Relaxed crystal structures

B3O3N (Cm), relaxed in r2SCAN:
{"group": "Cm", "cell": {"a": 12.727, "b": 7.35, "c": 4.418, "beta": 134.17}, "sites": [["N", "2a", 0, 0, 0], ["N", "2a", 0.3381, 0, 0.0174], ["B", "2a", 0.8925, 0, 0.0171], ["B", "4b", 0.0567, 0.1676, 0.0037], ["B", "2a", 0.2227, 0, 0.0159], ["B", "4b", 0.897, 0.3274, 0.0221], ["O", "4b", 0.1662, 0.1622, 0.0108], ["O", "4b", 0.002, 0.3263, 0.0081], ["O", "4b", 0.8463, 0.1641, 0.0364]]}
